Relaxed structures: AuCo on amorphous ZrO2

The learned potential PET-MAD made the oxide and the electrode by melting and quenching. DFT then relaxed the atoms toward forces of 0.1 eV/Å.

A periodic stack of oxide and electrode (Au43Co43O84Zr42), relaxed in r2SCAN:
212
Lattice="10.5 0 0 0 10.5 0 0 0 26.7938" pbc="T T T"
Zr 1.979 7.715 0.111
Zr 9.577 0.05 0.201
Zr 2.187 2.481 0.25
Zr 7.448 2.737 0.51
Zr 9.761 5.449 0.645
O 0.649 9.263 0.695
O 3.191 8.972 1.036
O 5.825 9.506 1.035
O 0.654 1.307 1.068
O 3.405 3.87 1.117
O 3.555 6.405 1.099
O 0.815 3.876 1.21
O 3.334 1.083 1.311
O 0.906 6.437 1.268
O 6.17 6.961 1.323
O 5.946 1.601 1.554
O 5.976 4.229 1.648
O 8.667 4.048 1.728
O 8.569 9.276 1.701
O 8.599 1.33 1.776
O 8.907 6.579 2.118
Zr 1.88 10.331 2.126
Zr 2.312 5.114 2.339
Zr 4.494 8.026 2.334
Zr 7.058 10.439 2.511
Zr 10.195 2.563 2.619
Zr 7.113 5.755 2.722
Zr 5.384 2.857 3.166
Zr 9.346 8.165 3.355
O 1.224 1.397 3.486
O 2.842 6.894 3.466
O 0.624 9.178 3.459
O 3.181 9.497 3.526
O 0.659 4.413 3.636
O 5.649 9.279 3.589
O 5.421 6.686 3.708
O 6.715 1.457 3.922
O 3.668 4.287 3.897
O 6.64 4.246 4.159
O 4.07 1.693 4.265
O 7.867 7.007 4.285
O 8.118 9.588 4.274
O 9.429 2.007 4.443
O 0.123 7.073 4.765
Zr 1.897 8.176 4.816
Zr 6.446 8.162 5.165
Zr 4.192 6.01 5.254
Zr 4.155 10.322 5.307
Zr 0.58 1.147 5.45
Zr 0.437 5.132 5.454
Zr 7.792 0.91 5.627
O 4.095 8.175 5.58
O 1.994 10.078 5.717
Zr 3.397 2.914 5.789
O 2.249 6.048 5.909
O 1.365 3.014 5.958
O 9.04 4.886 6.011
O 6.16 10.05 6.051
Zr 7.086 4.508 6.18
O 6.067 6.431 6.222
O 4.753 4.272 6.304
O 9.566 0.319 6.41
O 7.134 2.564 6.456
O 3.869 1.259 6.728
Au 8.992 5.331 8.44
Au 5.253 4.464 8.721
Au 4.817 1.554 8.838
Au 10.127 10.256 8.773
Au 0.332 7.504 8.85
Au 7.295 0.077 9.03
Au 10.443 2.585 9.006
Au 2.934 6.12 9.033
Au 7.627 2.963 9.249
Au 2.723 3.411 9.287
Au 5.508 8.364 9.33
Au 2.816 8.733 9.405
Au 8.195 7.983 9.543
Au 2.152 0.822 9.735
Au 0.626 4.999 10.131
Co 4.47 10.288 10.744
Au 7.74 5.378 10.823
Co 6.17 1.441 10.937
Au 9.147 1.133 11.013
Co 5.669 3.708 11.033
Au 4.988 6.216 10.955
Au 0.694 9.314 11.136
Co 3.962 2.02 11.463
Co 6.645 9.649 11.466
Au 9.988 6.907 11.76
Co 7.758 3.08 12.129
Au 2.314 6.349 12.059
Au 1.758 3.521 12.206
Co 9.724 4.147 12.227
Co 7.093 7.465 12.271
Co 4.964 8.454 12.368
Au 1.792 0.855 12.629
Co 7.291 0.87 12.848
Co 4.14 4.285 12.79
Au 8.973 9.285 12.854
Co 4.881 0.239 12.955
Co 5.669 2.529 12.954
Co 6.337 4.945 13.033
Au 2.592 8.841 13.295
Co 9.523 1.868 13.439
Co 8.483 5.814 13.439
Co 4.495 6.503 13.467
Co 0.638 5.358 13.82
Co 3.573 2.198 13.946
Co 6.544 9.287 13.882
Co 6.645 6.924 14.442
Co 7.556 2.58 14.481
Co 9.49 3.904 14.487
Au 0.304 7.796 14.521
Co 1.108 2.629 14.601
Co 2.772 4.295 14.665
Co 2.579 6.499 14.804
Au 0.281 10.495 14.812
Co 8.119 0.305 14.894
Co 5.721 1.136 14.932
Co 5.154 3.608 14.871
Co 7.292 4.758 15.091
Au 4.576 8.365 15.296
Co 8.211 8.387 15.371
Co 9.33 6.022 15.545
Au 3.072 0.2 15.552
Co 4.997 5.746 15.554
Co 9.598 2.022 15.81
Co 0.69 4.52 15.922
Co 3.446 2.643 16.29
Co 6.536 9.979 16.327
Co 7.34 6.457 16.602
Co 7.368 1.679 16.658
Co 8.808 10.195 16.966
Au 2.977 5.147 17.112
Au 2.308 7.869 17.086
Co 5.122 1.314 17.182
Au 8.787 4.109 17.204
Au 6.061 3.96 17.296
Au 9.85 7.837 17.349
Au 1.176 2.544 17.494
Au 0.867 10.157 17.55
Au 5.093 6.627 18.007
Au 4.625 9.384 17.966
Co 3.039 0.898 18.173
Au 0.459 5.527 18.193
Au 7.207 8.334 18.217
Au 9.281 1.73 18.459
Co 6.945 0.417 18.567
Au 4.025 3.13 18.82
Au 9.231 9.695 19.517
O 2.502 0.18 19.87
O 6.643 1.045 20.295
O 10.312 6.25 20.288
O 2.925 7.149 20.321
Zr 1.869 2.029 20.509
O 1.792 4.141 20.706
O 10.374 2.306 20.798
O 8.335 3.856 20.779
O 4.738 4.539 20.789
O 6.827 6.639 20.892
Zr 2.985 9.002 20.921
O 5.018 9.413 21.039
Zr 8.306 1.82 21.166
Zr 10.261 4.492 21.269
Zr 6.593 4.769 21.415
Zr 3.128 5.531 21.47
O 1.015 9.11 21.666
O 3.462 1.866 21.764
Zr 10.107 7.594 21.775
O 8.423 8.73 21.789
Zr 5.324 0.84 21.898
Zr 6.34 8.148 22.048
O 6.596 2.585 22.229
O 1.368 6.322 22.585
O 9.16 5.906 22.686
O 4.533 7.114 22.677
O 8.97 1.017 22.947
O 3.21 9.447 22.982
O 6.591 10.112 22.963
O 0.247 3.785 23.093
O 1.354 1.304 23.247
O 3.001 4.35 23.248
O 6.438 5.025 23.401
O 10.126 8.461 23.749
Zr 1.246 9.802 23.666
O 4.909 1.614 23.783
Zr 3.041 2.38 23.835
Zr 8.447 9.647 23.845
O 8.36 3.463 24.127
O 7.264 7.743 24.056
Zr 1.361 5.166 24.231
Zr 10.012 2.272 24.334
Zr 6.272 3.091 24.313
Zr 3.924 7.92 24.416
Zr 8.171 5.672 24.453
O 10.289 0.196 25.032
O 1.465 3.166 25.233
O 2.161 8.812 25.185
O 4.467 3.725 25.352
O 10.154 5.301 25.424
O 2.613 6.383 25.36
O 5.054 9.318 25.403
O 3.136 1.226 25.633
O 5.27 6.752 25.623
O 6.393 1.643 25.884
O 8.012 9.668 25.871
O 6.927 4.345 26.036
O 9.125 2.112 26.249
O 8.265 6.667 26.313
Zr 6.724 8.071 26.353
Zr 4.827 0.489 26.589
Zr 4.899 5.075 26.746

A periodic stack of oxide and electrode (Au43Co43O84Zr42), relaxed in r2SCAN:
212
Lattice="10.5 0 0 0 10.5 0 0 0 26.8171" pbc="T T T"
Zr 6.202 8.201 0.16
Zr 7.494 1.538 0.413
Zr 3.605 10.269 0.387
Zr 3.239 3.147 0.553
O 10.256 5.053 0.611
O 6.894 3.521 0.94
O 6.69 10.191 0.898
O 1.374 2.377 1.141
O 5.474 6.407 1.137
Zr 9.381 6.677 1.143
O 9.274 2.501 1.311
O 4.452 8.689 1.342
O 1.801 10.051 1.351
O 4.235 1.37 1.684
O 1.904 7.277 1.738
O 7.657 8.001 1.713
O 3.624 4.591 1.917
O 9.901 10.355 1.911
Zr 3.771 6.959 2.304
O 8.283 5.463 2.488
O 7.357 1.39 2.584
Zr 7.988 9.749 2.58
Zr 0.405 1.674 2.726
Zr 7.829 3.473 2.813
Zr 1.141 8.725 2.956
O 9.874 7.549 3.066
Zr 5.335 1.055 3.494
O 3.111 8.508 3.638
O 5.769 3.156 3.72
O 2.109 2.707 3.83
O 9.656 2.922 3.794
O 6.273 9.786 3.761
Zr 3.608 4.206 3.911
O 0.985 0.122 3.975
O 4.819 6.067 4.055
O 2.248 5.663 4.15
Zr 8.558 6.422 4.275
O 8.8 9.869 4.543
O 7.795 4.45 4.741
O 3.772 0.617 4.75
O 7.255 7.542 5.3
O 0.995 8.331 5.268
O 6.435 1.228 5.464
O 9.984 5.739 5.479
Zr 3.174 9.218 5.522
Zr 2.365 1.966 5.74
O 4.052 3.245 5.666
Zr 9.79 3.567 5.754
Zr 5.327 6.852 5.838
Zr 7.092 9.846 5.791
Zr 10.467 10.16 5.847
O 0.226 1.715 5.921
Zr 6.361 3.294 5.853
Zr 1.501 6.118 5.889
O 5.171 8.955 6.083
O 3.287 7.175 6.187
O 1.338 4.055 6.253
O 1.984 10.49 6.547
O 5.869 5.129 6.715
O 8.213 3.02 6.783
O 8.804 10.084 7.061
Au 3.545 1.136 8.499
Au 5.989 2.324 8.513
Co 5.62 4.97 8.559
Au 2.545 5.67 8.775
Au 0.029 6.997 8.77
Au 4.981 7.48 8.791
Au 9.696 2.493 8.899
Au 6.144 10.116 8.99
Co 8.778 10.352 8.953
Co 1.824 3.047 9.075
Au 8.207 5.055 9.139
Au 7.917 7.821 9.345
Au 1.055 0.374 9.466
Au 2.317 8.386 9.496
Co 4.038 3.542 9.552
Co 0.307 4.694 9.951
Co 7.635 1.543 10.248
Co 6.26 3.857 10.557
Co 4.54 5.569 10.554
Co 9.964 8.9 10.704
Co 2.924 2.004 10.901
Au 4.035 10.114 10.883
Co 2.397 4.44 11.04
Co 9.689 0.85 11.123
Co 0.689 2.612 11.071
Co 9.468 6.273 11.103
Co 7.863 9.92 11.108
Co 1.362 6.567 11.234
Co 5.672 1.708 11.324
Au 5.829 8.102 11.284
Au 8.807 3.557 11.491
Co 7.003 5.806 11.52
Co 3.403 7.32 11.797
Co 4.343 3.556 11.925
Au 1.633 9.494 12.133
Co 8.252 7.863 12.2
Co 0.416 4.747 12.389
Co 7.818 1.327 12.576
Co 4.858 5.695 12.73
Co 10.496 7.583 12.724
Co 9.456 9.861 12.843
Co 2.134 3.043 12.874
Au 3.871 1.089 13.207
Au 6.598 3.682 13.176
Co 2.496 5.549 13.174
Au 10.365 1.924 13.484
Co 6.461 7.015 13.534
Co 4.475 8.467 13.469
Au 6.782 9.674 13.516
Au 8.666 5.581 13.598
Co 2.324 7.755 14.046
Co 0.476 6.232 14.377
Au 4.054 3.752 14.525
Co 1.041 4.021 14.659
Co 4.263 6.498 14.69
Au 6.209 1.528 14.782
Au 0.795 10.058 14.789
Au 9.02 8.1 14.872
Co 2.095 1.898 14.992
Au 8.697 0.448 15.264
Au 8.588 3.345 15.27
Au 3.481 9.933 15.357
Au 6.523 5.326 15.512
Co 2.308 5.787 15.641
Au 6.007 8.266 15.753
Co 1.004 7.73 15.974
Co 0.321 2.572 16.346
Co 2.341 3.66 16.612
Au 4.388 1.986 16.735
Co 4.234 5.045 16.722
Au 0.023 5.424 16.895
Au 3.568 7.603 17.084
Au 9.407 8.314 17.639
Au 6.877 0.682 17.703
Au 1.962 1.164 17.731
Au 9.692 0.641 17.885
Au 6.395 3.534 17.905
Au 7.96 5.923 17.923
Au 1.459 9.086 18.061
Au 4.319 10.085 18.062
Au 9.119 3.365 18.181
Co 2.372 5.541 18.18
Au 6.678 8.45 18.301
Co 1.191 3.475 18.525
Co 3.711 3.73 18.585
Au 5.273 6.064 18.718
O 1.775 6.333 19.775
O 4.367 3.339 20.293
O 3.347 9.195 20.33
O 1.04 3.266 20.403
O 9.207 6.403 20.434
O 7.864 2.047 20.59
Zr 0.235 5.224 20.606
O 7.082 8.537 20.597
O 9.529 10.477 20.79
Zr 7.347 10.471 20.864
O 5.517 0.854 21.04
Zr 9.863 2.115 20.998
Zr 2.929 7.383 21.06
Zr 6.209 3.163 21.258
Zr 3.733 0.12 21.696
Zr 2.937 3.704 21.726
O 4.063 5.882 21.732
Zr 7.789 6.935 21.704
O 2.534 1.688 21.831
O 9.44 3.893 21.852
O 6.833 5.02 21.854
O 1.48 5.174 22.242
O 1.371 8.027 22.168
Zr 10.461 9.612 22.392
O 9.079 8.225 22.664
O 4.798 3.57 22.799
O 9.958 1.316 22.895
O 3.973 8.775 22.868
O 7.316 10.322 22.922
O 6.183 7.523 22.972
O 7.143 2.473 23.139
O 1.838 10.205 23.153
Zr 5.225 5.874 23.535
O 4.465 0.759 23.605
O 8.478 6.108 23.622
Zr 8.431 4.107 23.695
O 2.503 3.328 23.77
Zr 5.751 9.351 23.974
O 3.234 6.438 24.212
Zr 2.32 8.303 24.155
Zr 2.21 1.374 24.273
Zr 8.505 0.862 24.371
Zr 1.575 5.162 24.407
O 9.956 9.674 24.447
Zr 5.334 2.507 24.514
O 10.272 4.34 24.634
O 6.522 4.474 24.584
O 0.709 7.083 24.602
Zr 9.079 7.682 24.791
O 7.357 8.789 25.193
O 6.547 1.156 25.38
O 8.61 2.734 25.407
O 5.514 6.717 25.425
O 0.675 1.456 25.527
O 4.786 9.343 25.718
O 2.125 9.632 25.695
O 3.512 1.536 25.895
O 4.732 3.771 26.089
O 1.937 4.148 26.17
O 8.893 0.399 26.343
O 7.989 6.422 26.41
Zr 10.435 3.306 26.532
Zr 6.271 5.147 26.595
O 9.997 8.221 26.71
Zr 0.244 10.099 26.653

A periodic stack of oxide and electrode (Au43Co43O84Zr42), relaxed in r2SCAN:
212
Lattice="10.5 0 0 0 10.5 0 0 0 27.0351" pbc="T T T"
Zr 8.428 9.313 0.036
O 4.911 10.128 0.027
O 9.254 4.19 0.113
Zr 6.796 6.203 0.094
O 4.179 3.105 0.185
Zr 1.828 5.52 0.188
Zr 3.952 8.391 0.161
Zr 8.082 2.436 0.288
O 0.782 0.908 0.523
Zr 2.282 2.29 0.776
O 5.023 6.633 0.806
O 6.203 1.634 0.874
O 8.681 0.623 0.963
O 6.933 4.266 1.173
O 2.598 7.134 1.335
O 6.897 8.935 1.337
O 8.293 6.613 1.454
O 0.307 6.094 1.565
O 2.069 4.12 1.688
O 9.653 8.985 1.839
O 3.704 1.168 1.928
Zr 5.265 3.404 1.887
Zr 9.218 4.878 2.136
Zr 5.618 0.036 2.169
Zr 10.21 0.597 2.321
O 4.331 8.881 2.274
O 9.027 2.675 2.365
Zr 0.864 7.769 2.6
O 1.319 1.946 2.877
Zr 4.301 6.858 2.945
O 1.328 9.782 2.929
O 4.158 4.759 3.001
Zr 7.921 8.095 2.967
O 6.371 6.763 3.197
O 5.807 2.143 3.318
O 7.196 10.062 3.478
Zr 2.751 0.587 3.668
O 0.02 4.314 3.706
Zr 2.044 3.931 3.818
O 2.326 7.089 3.924
O 9.832 7.383 3.939
O 7.937 4.681 3.991
O 9.587 0.762 4.321
O 3.3 2.471 4.452
Zr 8.999 2.902 4.475
O 4.555 10.488 4.472
O 4.686 6.782 5.013
Zr 6.66 5.963 5.131
O 7.621 8.059 5.055
Zr 5.277 2.543 5.303
Zr 7.635 10.287 5.422
O 7.377 1.869 5.462
O 2.4 4.767 5.636
O 2.083 0.168 5.661
O 10.455 2.611 5.828
O 5.699 4.37 5.881
Zr 2.771 6.723 5.898
Zr 9.475 7.531 6.04
Zr 0.282 0.712 6.21
O 9.442 9.61 6.277
O 0.866 7.18 6.42
Zr 4.227 10.144 6.46
O 8.221 6.025 6.572
O 6.195 9.883 6.683
O 4.516 1.587 6.843
O 3.454 8.347 6.994
Au 2.104 3.256 7.581
Au 5.52 5.28 8.318
Co 8.266 5.851 8.486
Au 7.58 0.547 8.599
Au 7.748 3.247 8.579
Au 0.264 7.133 8.81
Au 10.305 1.373 8.895
Au 0.057 4.279 9.046
Au 3.568 7.332 8.977
Au 2.5 1.024 9.12
Au 7.72 8.399 9.057
Au 5.385 1.71 9.849
Au 3.583 3.773 9.828
Co 10.057 9.417 9.751
Co 1.962 9.149 9.993
Co 6.855 6.342 10.257
Co 6.287 4.121 10.528
Co 8.57 4.679 10.526
Co 5.374 8.088 10.62
Co 4.06 10.033 10.65
Au 1.966 5.822 10.735
Co 8.612 0.6 10.843
Co 9.099 6.99 10.793
Co 4.685 5.901 10.869
Co 6.47 10.107 10.886
Co 0.822 0.174 11.271
Au 10.182 2.774 11.417
Co 0.652 7.985 11.383
Co 3.011 1.814 11.531
Co 3.191 8.036 11.637
Co 7.301 8.095 11.853
Co 9.254 9.212 11.851
Co 10.2 5.395 11.955
Au 7.466 2.531 12.323
Co 5.038 0.881 12.387
Au 4.814 3.7 12.53
Co 2.857 10.272 12.556
Au 7.395 5.43 12.682
Co 5.146 9.025 12.738
Au 1.861 3.951 12.817
Co 9.521 0.716 12.908
Co 7.18 10.415 13.041
Co 9.45 7.316 13.128
Co 1.242 1.432 13.172
Co 0.714 9.419 13.32
Au 4.559 6.471 13.398
Au 1.515 6.729 13.525
Co 3.496 1.87 13.83
Co 9.899 2.677 14.072
Co 3.096 8.622 14.176
Au 7.102 7.604 14.297
Co 8.94 9.476 14.287
Co 5.909 1.717 14.389
Co 4.535 10.403 14.527
Au 10.029 5.096 14.6
Co 8.221 1.266 14.727
Co 2.207 0.191 14.86
Au 7.533 3.805 14.942
Co 10.489 0.522 15.055
Au 4.085 4.139 15.163
Co 6.679 10.06 15.272
Au 1.573 2.868 15.431
Co 5.062 8.376 15.509
Co 1.139 8.709 15.482
Au 9.465 7.477 15.811
Au 3.029 6.7 15.919
Au 5.892 5.953 16.278
Co 3.255 9.43 16.429
Au 3.958 1.6 16.512
Co 7.147 8.179 16.807
Au 9.645 2.318 16.85
Au 6.784 1.764 16.964
Au 8.739 10.147 16.956
Au 0.915 10.373 17.526
Au 0.056 4.799 17.612
Au 7.77 4.29 17.772
Au 5.533 9.863 17.804
Au 5.08 3.795 17.932
Au 0.87 7.504 17.89
Au 2.733 5.17 18.147
Au 1.708 2.516 18.19
Au 8.684 6.773 18.383
Au 3.513 7.916 18.541
Co 6.03 7.261 18.581
Au 3.203 0.249 18.92
Co 7.575 8.951 19.109
Zr 6.473 1.379 19.894
O 8.06 0.095 20.001
O 7.818 2.79 20.213
O 5.65 6.512 20.297
O 3.134 4.869 20.593
O 5.12 2.628 20.924
O 7.783 8.265 20.938
Zr 5.029 4.709 20.998
O 1.413 7.25 21.052
O 0.428 3.233 21.238
Zr 5.616 8.398 21.182
O 0.478 10.236 21.175
O 5.587 10.49 21.235
Zr 1.292 5.279 21.288
O 9.588 5.42 21.321
Zr 8.885 3.442 21.694
Zr 9.037 9.914 21.656
O 2.906 0.209 21.881
O 7.105 4.85 22.135
Zr 1.823 8.912 22.097
O 3.847 8.078 22.215
Zr 1.137 1.533 22.285
Zr 8.284 6.636 22.281
O 9.368 1.411 22.439
Zr 4.548 1.342 22.582
O 2.874 2.576 22.658
O 9.815 8.181 22.699
O 6.634 2.094 22.954
O 4.665 5.09 23.04
O 6.409 7.657 23.008
O 1.985 5.28 23.164
O 7.806 9.977 23.313
O 1.046 0.02 23.761
O 8.539 3.525 23.815
Zr 3.646 6.749 23.875
O 1.845 7.83 23.9
O 0.765 2.965 23.972
Zr 6.337 3.983 23.985
O 9.133 6.049 24.04
Zr 8.079 1.353 24.195
O 5.08 0.183 24.276
O 4.574 2.837 24.435
Zr 2.664 3.709 24.417
Zr 10.45 7.508 24.577
Zr 6.344 9.032 24.574
Zr 10.006 4.047 25.198
O 4.652 7.924 25.231
O 6.582 5.245 25.442
O 3.147 5.572 25.53
O 6.824 2.528 25.584
O 9.392 2.013 25.724
O 7.383 10.49 25.744
Zr 1.265 0.008 25.75
O 0.413 5.962 25.82
O 10.058 9.079 25.796
O 2.842 1.323 25.923
O 7.431 7.853 25.935
Zr 5.021 1.454 26.077
O 1.495 3.64 26.271
O 2.225 8.979 26.439

A periodic stack of oxide and electrode (Au43Co43O84Zr42), relaxed in r2SCAN:
212
Lattice="10.5 0 0 0 10.5 0 0 0 26.9706" pbc="T T T"
O 4.043 3.097 0.107
Zr 6.591 6.262 0.337
Zr 8.44 9.557 0.375
Zr 3.117 7.967 0.478
O 4.378 9.597 0.549
O 2.108 1.023 0.657
O 8.021 2.888 0.748
Zr 9.415 4.555 0.67
O 0.669 3.254 0.933
Zr 5.964 2.878 1.102
O 4.717 6.854 1.095
O 1.384 8.813 1.098
O 9.999 0.508 1.188
O 0.359 5.767 1.221
O 6.938 8.266 1.168
O 4.86 1.328 1.727
O 5.867 4.813 1.747
O 9.407 8.405 1.743
O 7.455 0.197 1.871
O 8.043 5.885 1.905
O 2.788 4.599 1.953
Zr 5.553 9.965 2.268
Zr 1.393 10.49 2.28
Zr 0.569 7.271 2.463
Zr 8.834 1.723 2.578
O 2.763 7.416 2.627
O 9.353 3.774 2.78
Zr 4.147 5.764 2.796
O 6.912 2.601 3.09
Zr 1.15 3.685 3.101
Zr 7.889 7.774 3.091
O 3.253 10.164 3.225
O 0.404 1.526 3.357
Zr 7.348 4.598 3.477
O 5.82 8.445 3.599
O 2.78 2.736 3.819
O 0.903 9.08 3.84
O 1.248 5.547 3.906
O 9.689 7.078 3.893
O 5.224 4.515 4.035
O 5.698 0.508 4.193
O 7.262 6.332 4.501
O 8.697 1.435 4.581
Zr 2.892 8.275 4.626
Zr 3.64 1.202 4.713
O 8.166 9.035 4.672
O 3.848 6.478 4.78
O 0.341 3.544 5.21
Zr 6.8 1.962 5.26
O 7.56 3.931 5.456
Zr 10.062 8.477 5.474
Zr 0.121 1.495 5.558
Zr 6.25 9.267 5.588
O 1.992 0.882 5.717
O 4.118 9.448 5.745
O 4.811 2.514 5.837
Zr 4.293 4.571 5.848
O 1.442 7.521 5.823
Zr 0.77 5.42 5.897
O 10.075 10.233 6.313
O 9.499 6.624 6.434
Zr 7.427 5.869 6.546
O 6.842 0.441 6.552
O 2.462 4.789 6.672
O 6.691 7.728 6.768
O 5.641 5.17 7.059
Au 3.75 9.908 8.025
Co 9.689 6.784 8.332
Au 9.602 4.261 8.495
Au 9.636 1.586 8.577
Au 0.986 8.685 8.75
Au 6.449 0.517 8.907
Au 3.444 4.704 8.938
Au 8.786 9.3 8.852
Au 4.147 2.072 8.974
Au 3.36 7.431 9.143
Au 6.052 8.233 9.163
Au 1.661 0.798 9.463
Co 1.03 6.119 9.586
Au 6.917 3.281 9.705
Au 7.666 5.988 9.712
Au 1.208 3.604 10.202
Co 9.829 7.324 10.515
Co 3.983 10.199 10.466
Co 5.079 6.004 10.614
Au 8.268 1.042 10.978
Co 4.687 3.737 11.027
Co 10.442 9.672 10.96
Co 2.815 5.845 11.246
Co 5.635 1.508 11.267
Co 1.527 7.686 11.295
Co 5.989 9.682 11.314
Co 3.269 1.694 11.41
Co 8.237 8.865 11.375
Au 9.137 4.003 11.496
Co 4.124 7.981 11.562
Co 6.432 7.398 11.676
Au 0.41 1.578 11.936
Co 6.673 4.947 11.992
Co 0.46 5.865 12.036
Co 2.729 3.749 12.305
Co 8.516 6.577 12.273
Au 2.205 9.841 12.329
Co 7.031 2.754 12.628
Co 10.182 8.184 12.709
Co 4.469 5.249 12.868
Co 4.53 0.382 12.987
Co 9.24 10.257 12.963
Co 4.714 2.726 13.102
Co 6.932 0.256 13.207
Co 5.47 8.796 13.321
Co 2.264 5.739 13.531
Co 7.697 8.503 13.535
Co 2.509 1.756 13.591
Au 0.572 3.735 13.683
Co 6.298 6.516 13.772
Co 3.801 7.356 13.761
Co 1.437 7.773 14.017
Au 8.552 4.831 14.195
Au 8.956 2.063 14.272
Co 6.111 4.191 14.276
Au 0.602 0.273 14.611
Co 3.265 3.89 14.613
Co 6.414 1.925 14.757
Au 3.163 9.717 14.947
Au 9.369 7.295 14.981
Co 4.186 1.586 15.119
Co 5.692 10.23 15.163
Co 4.707 5.64 15.274
Co 5.445 7.908 15.456
Au 8.362 10.142 15.505
Au 0.906 5.523 15.716
Au 1.594 2.483 16.072
Co 5.013 3.386 16.114
Co 7.019 6.265 16.063
Au 2.942 7.316 16.289
Au 7.569 3.655 16.523
Au 0.672 8.809 16.508
Au 6.589 1.097 17.355
Au 9.618 1.978 17.355
Au 3.053 4.559 17.375
Au 6.942 8.628 17.435
Au 4.335 9.52 17.534
Au 3.796 1.696 17.781
Au 9.852 4.607 17.827
Au 5.054 6.509 17.831
Au 9.279 7.262 17.832
Au 1.46 0.436 18.076
Co 7.399 5.6 18.201
Au 9.243 9.988 18.209
Au 1.357 6.491 18.421
Au 5.566 3.697 18.536
O 7.57 5.856 20.06
O 3.835 9.612 20.309
O 9.89 10.273 20.533
O 2.295 2.839 20.622
O 1.461 7.878 20.552
Zr 2.89 0.939 20.689
O 5.356 3.813 20.842
O 10.462 5.015 20.823
Zr 5.659 5.858 20.785
O 3.502 6.003 20.754
Zr 1.907 4.707 20.921
O 5.443 7.86 20.99
O 7.186 0.694 21.218
O 8.18 3.171 21.399
Zr 3.279 7.933 21.462
Zr 5.661 9.832 21.462
Zr 8.683 5.211 21.625
O 4.654 1.208 21.661
Zr 0.076 8.737 21.692
Zr 9.208 1.25 21.763
Zr 6.314 2.515 21.978
O 1.804 10.491 22.066
O 6.641 5.604 22.547
O 9.354 7.255 22.518
O 0.05 2.433 22.698
O 1.834 4.922 22.934
O 4.154 9.288 22.888
O 9.707 10.119 23.027
O 1.677 8.09 23.167
O 6.667 9.256 23.224
O 4.199 6.698 23.296
O 7.86 1.519 23.604
O 9.02 4.826 23.661
O 6.061 3.285 23.847
Zr 0.358 3.853 23.986
Zr 2.354 9.937 23.99
Zr 5.475 5.225 24.301
Zr 8.2 10.094 24.342
Zr 2.518 6.456 24.456
Zr 9.314 6.699 24.62
Zr 5.264 8.827 24.697
O 4.04 0.209 24.949
O 3.654 4.827 25.041
O 0.537 5.897 24.952
O 1.081 0.294 25.197
O 3.19 8.326 25.317
Zr 7.502 2.661 25.361
O 1.579 3.025 25.443
O 5.951 6.97 25.406
O 9.155 8.583 25.471
O 9.563 3.302 25.729
O 6.747 9.609 25.797
O 8.79 0.79 25.957
O 6.452 4.446 26.11
O 6.06 1.705 26.341
O 8.531 5.983 26.355
Zr 0.271 1.596 26.463
O 2.44 6.281 26.596
Zr 3.978 1.048 26.772
Zr 2.466 4.248 26.883
